Relaxed structures: Pnma CoB(210) on I-42d CaGeN2(001)

2 cells of CoB(210) on 2 of CaGeN2(001), with [1-20] along [1-10]; the film is strained by −0.9% and −3.2% in the plane and +1.6% along its normal. The learned potential PET-MAD placed the film on the substrate, for up to three pairs of terminations. DFT then relaxed up to 6 Å on each side of the interface, with the rest of the substrate held and the rest of the film rigid, and the same atoms of each slab alone.

The interface (48 B, 22 Ca, 48 Co, 22 Ge and 44 N atoms), relaxed in r2SCAN+rVV10:
184
Lattice="5.4352 5.4352 0 -5.4352 5.4352 0 0 0 44.8" pbc="T T F"
N 0.778 1.96 7.046
N 0.778 7.395 7.046
Ca -2.644 2.735 7.431
Ca -2.644 8.17 7.431
Ge 0.262 0.447 7.719
Ge 0.262 5.882 7.719
N -4.08 4.582 8.431
N 1.355 4.582 8.431
N -1.347 6.315 8.521
N 4.088 6.315 8.521
Ca 0.104 2.784 9.367
Ge -2.701 5.411 9.39
Ge 2.734 5.411 9.39
Ca 0.104 8.219 9.367
N -1.802 4.009 10.209
N 3.634 4.009 10.209
N -3.622 6.72 10.346
N 1.813 6.72 10.346
Ca -0.022 5.439 11.17
Ca 5.413 5.439 11.17
Ge -2.707 8.123 11.163
Ge 2.728 8.123 11.163
N 1.351 3.634 12.012
N 1.351 9.069 12.012
N -1.369 1.785 12.086
N -1.369 7.22 12.086
Ge 0 2.718 12.93
Ca -2.718 5.435 12.93
Ca 2.718 5.435 12.93
Ge 0 8.153 12.93
N 0.928 1.359 13.813
N -0.929 4.076 13.813
N 0.928 6.794 13.813
N -0.929 9.512 13.813
Ge 0 0 14.697
Ca -2.718 2.718 14.697
Ca 2.718 2.718 14.697
Ge 0 5.435 14.697
N -4.076 4.507 15.58
N 1.359 4.507 15.58
N -1.359 6.364 15.58
N 4.076 6.364 15.58
Ca 0 2.718 16.463
Ge -2.718 5.435 16.463
Ge 2.718 5.435 16.463
Ca 0 8.153 16.463
N -1.789 4.076 17.347
N 3.646 4.076 17.347
N -3.646 6.794 17.347
N 1.789 6.794 17.347
Ca 0 0 18.23
Ge -2.718 2.718 18.23
Ge 2.718 2.718 18.23
Ca 0 5.435 18.23
N -1.359 1.789 19.113
N 1.359 3.646 19.113
N -1.359 7.224 19.113
N 1.359 9.081 19.113
Ge 0 2.718 19.997
Ca -2.718 5.435 19.997
Ca 2.718 5.435 19.997
Ge 0 8.153 19.997
N 0.932 1.346 20.851
N -0.938 4.077 20.862
N 0.916 6.808 20.922
N -0.928 9.476 20.929
Ge -0.021 0.027 21.749
Ge -0.028 5.422 21.764
Ca 2.622 2.741 21.912
Ca -2.734 2.761 21.854
N 4.03 6.388 22.548
N -1.388 6.343 22.641
N 1.257 4.55 22.764
N -4.147 4.58 22.755
Ca -0.062 8.159 23.248
Ge 2.704 5.5 23.507
Ca -0.097 2.681 23.6
Ge -2.736 5.493 23.57
N 3.606 4.054 24.232
N -3.646 6.95 24.317
N 1.828 6.958 24.284
N -1.843 4.051 24.373
Ca -0.069 5.601 25.182
Ca 0.179 10.639 25.16
Ge 2.521 2.963 25.317
Ge -2.715 2.732 25.398
N -0.876 1.664 26.124
N -1.42 7.588 26.211
B 0.276 1.767 27.04
B -0.275 7.878 27.022
Co 0.996 3.733 27.231
B -2.488 4.516 27.29
B 2.313 5.17 27.279
Co 1.575 8.483 27.335
Co 4.181 5.795 27.509
Co -1.864 6.337 27.533
Co -1.385 2.801 27.721
Co 3.387 3.451 27.751
B -0.754 4.71 27.808
B 1.822 2.021 27.887
Co -4.141 5.536 27.855
Co 0.64 6.184 27.875
B 2.52 6.797 27.932
B -0.115 9.511 27.865
B 1.864 3.32 29.173
B -0.849 6.039 29.242
B 3.887 6.75 29.242
B 1.175 9.45 29.21
Co 0.39 1.907 29.358
Co -2.29 4.625 29.352
Co 2.489 5.25 29.382
Co -0.239 8.001 29.353
Co 0.19 4.37 29.752
Co 4.945 5.028 29.791
Co -2.561 7.091 29.8
Co 2.225 7.772 29.781
B -1.263 2.941 29.945
B 3.503 3.577 29.945
B -3.996 5.646 29.951
B 0.786 6.311 29.961
B 0.064 2.894 31.185
B 3.46 4.923 31.2
B -2.66 5.604 31.207
B 0.734 7.648 31.194
Co -1.381 1.438 31.359
Co 2.006 3.489 31.352
Co -4.096 4.153 31.355
Co -0.714 6.199 31.359
Co 1.098 1.199 31.772
Co -1.62 3.917 31.772
Co 1.775 5.97 31.774
Co -0.943 8.687 31.774
B 0.328 4.522 31.933
B 5.082 5.191 31.935
B -2.389 7.239 31.933
B 2.364 7.908 31.935
B -0.385 1.09 33.18
B -3.103 3.808 33.18
B 1.652 4.479 33.182
B -1.066 7.197 33.182
Co 0.206 3.031 33.341
Co 3.601 5.083 33.344
Co -2.511 5.749 33.341
Co 0.883 7.801 33.344
Co -2.079 2.111 33.762
Co 2.675 2.791 33.762
Co -4.797 4.829 33.762
Co -0.043 5.509 33.762
B 1.236 1.348 33.904
B -1.482 4.066 33.904
B 1.913 6.106 33.904
B -0.805 8.823 33.904
B 1.172 2.652 35.181
B -1.545 5.369 35.181
B 3.215 6.045 35.181
B 0.497 8.763 35.181
Co -0.269 1.22 35.286
Co -2.986 3.938 35.286
Co 1.785 4.602 35.285
Co -0.933 7.32 35.285
Co -0.522 3.675 35.721
Co 4.238 4.348 35.723
Co -3.24 6.393 35.721
Co 1.521 7.066 35.723
B -1.94 2.238 35.888
B 2.802 2.931 35.888
B -4.657 4.955 35.888
B 0.085 5.648 35.888
B -0.661 2.149 37.315
Co 1.267 2.759 37.253
B 2.713 4.208 37.318
B -3.379 4.866 37.315
Co -1.451 5.477 37.253
Co 3.326 6.135 37.255
B -0.004 6.926 37.318
Co 0.608 8.853 37.255
Co 0.371 0.436 37.584
Co -2.347 3.154 37.584
Co 1.001 5.239 37.584
Co -1.716 7.957 37.584
B -0.414 3.839 37.823
B 4.403 4.458 37.823
B -3.131 6.557 37.823
B 1.686 7.176 37.823

The strained slab of Pnma CoB(210) alone (48 B and 48 Co atoms), relaxed in r2SCAN+rVV10:
96
Lattice="5.4352 5.4352 0 -5.4352 5.4352 0 0 0 24" pbc="T T F"
B 0.174 1.828 6.74
B -2.544 4.545 6.74
B 2.264 5.173 6.74
B -0.454 7.891 6.74
Co 0.848 3.752 6.943
Co 4.188 5.848 6.942
Co -1.869 6.469 6.943
Co 1.47 8.565 6.942
B 1.86 2.074 7.23
B -0.858 4.792 7.23
B 2.51 6.859 7.229
B -0.207 9.576 7.229
Co -1.475 2.865 7.272
Co 3.301 3.524 7.272
Co -4.193 5.583 7.272
Co 0.583 6.242 7.272
B 1.774 3.372 8.655
B -0.944 6.09 8.655
B 3.808 6.773 8.654
B 1.091 9.491 8.654
Co 0.33 1.957 8.812
Co -2.387 4.675 8.812
Co 2.393 5.329 8.812
Co -0.325 8.047 8.812
Co 0.074 4.424 9.235
Co 4.859 5.073 9.234
Co -2.644 7.141 9.235
Co 2.142 7.79 9.234
B -1.359 2.98 9.375
B 3.416 3.64 9.376
B -4.076 5.697 9.375
B 0.699 6.358 9.376
B -0.031 2.932 10.646
B 3.368 4.969 10.645
B -2.749 5.65 10.645
B 0.65 7.686 10.645
Co -1.473 1.479 10.792
Co 1.916 3.527 10.794
Co -4.19 4.197 10.792
Co -0.802 6.245 10.794
Co 1.008 1.241 11.215
Co -1.71 3.959 11.215
Co 1.685 6.012 11.217
Co -1.033 8.729 11.217
B 0.238 4.564 11.376
B 4.991 5.233 11.378
B -2.48 7.281 11.376
B 2.274 7.95 11.378
B -0.475 1.133 12.623
B -3.193 3.85 12.623
B 1.562 4.521 12.625
B -1.156 7.239 12.625
Co 0.116 3.073 12.784
Co 3.51 5.125 12.787
Co -2.601 5.791 12.784
Co 0.793 7.843 12.787
Co 2.585 2.833 13.205
Co -0.133 5.551 13.205
Co 3.266 7.589 13.205
Co 0.548 10.306 13.205
B 1.146 1.39 13.347
B -1.572 4.108 13.347
B 1.823 6.148 13.347
B -0.895 8.865 13.347
B 1.082 2.694 14.624
B -1.635 5.412 14.624
B 3.125 6.087 14.624
B 0.407 8.805 14.624
Co -0.359 1.262 14.729
Co -3.076 3.98 14.729
Co 1.695 4.644 14.728
Co -1.023 7.362 14.728
Co -0.612 3.717 15.164
Co 4.148 4.39 15.166
Co -3.33 6.435 15.164
Co 1.431 7.108 15.166
B -2.03 2.28 15.331
B 2.712 2.973 15.331
B -4.748 4.997 15.331
B -0.006 5.69 15.331
Co 1.177 2.801 16.696
Co -1.541 5.519 16.696
Co 3.235 6.178 16.698
Co 0.518 8.895 16.698
B -0.751 2.191 16.758
B 2.623 4.25 16.761
B -3.469 4.909 16.758
B -0.094 6.968 16.761
Co 0.281 0.478 17.027
Co -2.437 3.196 17.027
Co 0.911 5.282 17.026
Co -1.806 7.999 17.026
B -0.504 3.881 17.266
B 4.313 4.5 17.266
B -3.222 6.599 17.266
B 1.595 7.218 17.266
